Relaxed structures from a DFT study of the aqueous cleavage of the Si-O bond of Si(OH)2-O in the ring Si(OH)2O(Si(OH)2O)2 (a cluster model of strained SiO2) by OH⁻; 3 further explicit waters

They can include metastable forms and fragments. Learned potentials proposed many of the starting structures.

The reactants' complex (13 H, 13 O and 3 Si atoms, charge -1, singlet), relaxed in B3LYP-D4 in a continuum of water:
29
pbc="F F F"
O -0.003 -3.451 0.252
Si -0.037 -1.803 0.365
O -0.364 -1.357 1.839
O -1.131 -1.241 -0.758
Si -1.061 -0.258 -2.06
O -1.965 1.074 -1.878
O -1.672 -0.962 -3.401
O 0.531 0.1 -2.263
Si 1.893 -0.225 -1.396
O 3.031 -0.9 -2.355
O 2.59 1.122 -0.833
O 1.421 -1.232 -0.199
O 1.24 2.273 1.108
O 1.256 0.331 3.039
O -2.244 0.424 2.214
O -1.475 2.276 0.455
H 0.202 -3.832 -0.615
H 0.674 -0.357 2.588
H -1.828 1.591 -1.036
H -1.253 -1.769 -3.734
H 2.808 -1.712 -2.834
H 2.094 1.603 -0.101
H 0.29 2.326 0.855
H 2.128 -0.084 3.115
H 1.268 1.601 1.837
H -1.553 -0.298 2.062
H -3.091 0.024 1.967
H -1.929 3.113 0.635
H -1.82 1.624 1.134

The products' complex (13 H, 13 O and 3 Si atoms, charge -1, singlet), relaxed in B3LYP-D4 in a continuum of water:
29
pbc="F F F"
O 2.544 -1.187 0.309
Si 1.822 -0.901 -1.122
O 2.86 -1.297 -2.324
O 1.466 0.657 -1.362
Si 0.546 1.983 -0.987
O 0.897 3.119 -2.138
O 1.118 2.591 0.436
O -1.007 1.654 -0.984
Si -1.166 -1.776 -1.047
O -1.834 -0.583 -1.921
O -1.646 -3.245 -1.585
O 0.459 -1.801 -1.214
O -1.542 -1.623 0.546
O 0.107 1.284 2.655
O 0.726 -1.391 2.262
O -2.142 0.909 1.215
H 1.928 -1.282 1.09
H 3.27 -2.174 -2.304
H 1.829 3.341 -2.276
H 0.82 2.152 1.268
H -1.531 0.354 -1.628
H -2.577 -3.49 -1.48
H -1.876 -0.732 0.842
H 0.047 1.738 3.508
H -0.819 1.218 2.308
H 0.566 -0.455 2.524
H -0.071 -1.621 1.738
H -1.757 1.301 0.358
H -3.041 1.255 1.312

An intermediate (13 H, 13 O and 3 Si atoms, charge -1, singlet), relaxed in B3LYP-D4 in a continuum of water:
29
pbc="F F F"
O 2.516 1.165 -0.489
Si 1.146 1.778 0.141
O 1.528 3.153 0.949
O 0.086 2.244 -1.021
Si -1.453 1.701 -1.294
O -1.527 0.945 -2.743
O -2.459 2.98 -1.507
O -1.848 0.767 -0.053
Si -1.035 -0.18 1.215
O -2.15 0.369 2.353
O -1.268 -1.555 0.237
O 0.409 0.684 1.079
O 2.279 -1.412 -1.109
O -0.292 -1.447 -2.253
O 1.917 -2.377 1.443
O -0.323 -1.257 2.432
H 2.475 0.199 -0.754
H 2.266 3.127 1.575
H -1.101 0.053 -2.741
H -2.551 3.609 -0.777
H -2.747 1.031 1.976
H -0.957 -2.368 0.662
H 1.417 -1.475 -1.577
H -0.713 -1.574 -1.359
H -0.539 -2.225 -2.776
H 2.12 -1.815 -0.22
H 1.093 -1.982 1.845
H 1.799 -3.336 1.514
H -0.09 -0.801 3.252

An intermediate (13 H, 13 O and 3 Si atoms, charge -1, singlet), relaxed in B3LYP-D4 in a continuum of water:
29
pbc="F F F"
O 2.027 -1.112 -0.681
Si 1.779 0.421 -0.39
O 3.204 1.257 -0.372
O 0.756 1.174 -1.465
Si -0.69 1.924 -1.251
O -0.588 3.536 -1.549
O -1.756 1.406 -2.365
O -1.158 1.658 0.282
Si -0.554 0.622 1.52
O -1.022 1.546 2.812
O -1.501 -0.701 1.106
O 1.031 0.649 1.068
O -1.715 -1.201 -2.944
O 0.151 -0.632 2.951
O 1.796 -2.309 1.716
O -0.314 -2.372 -0.953
H -1.173 -1.657 -2.241
H 3.15 2.214 -0.235
H -0.126 4.082 -0.895
H -1.749 0.435 -2.592
H -1.475 2.36 2.546
H -2.194 -0.466 0.47
H -1.245 -1.369 -3.775
H 0.759 -1.319 2.531
H -0.531 -1.124 3.436
H 1.391 -3.175 1.561
H 1.919 -1.909 0.803
H 0.59 -1.942 -0.923
H -0.761 -1.993 -0.172
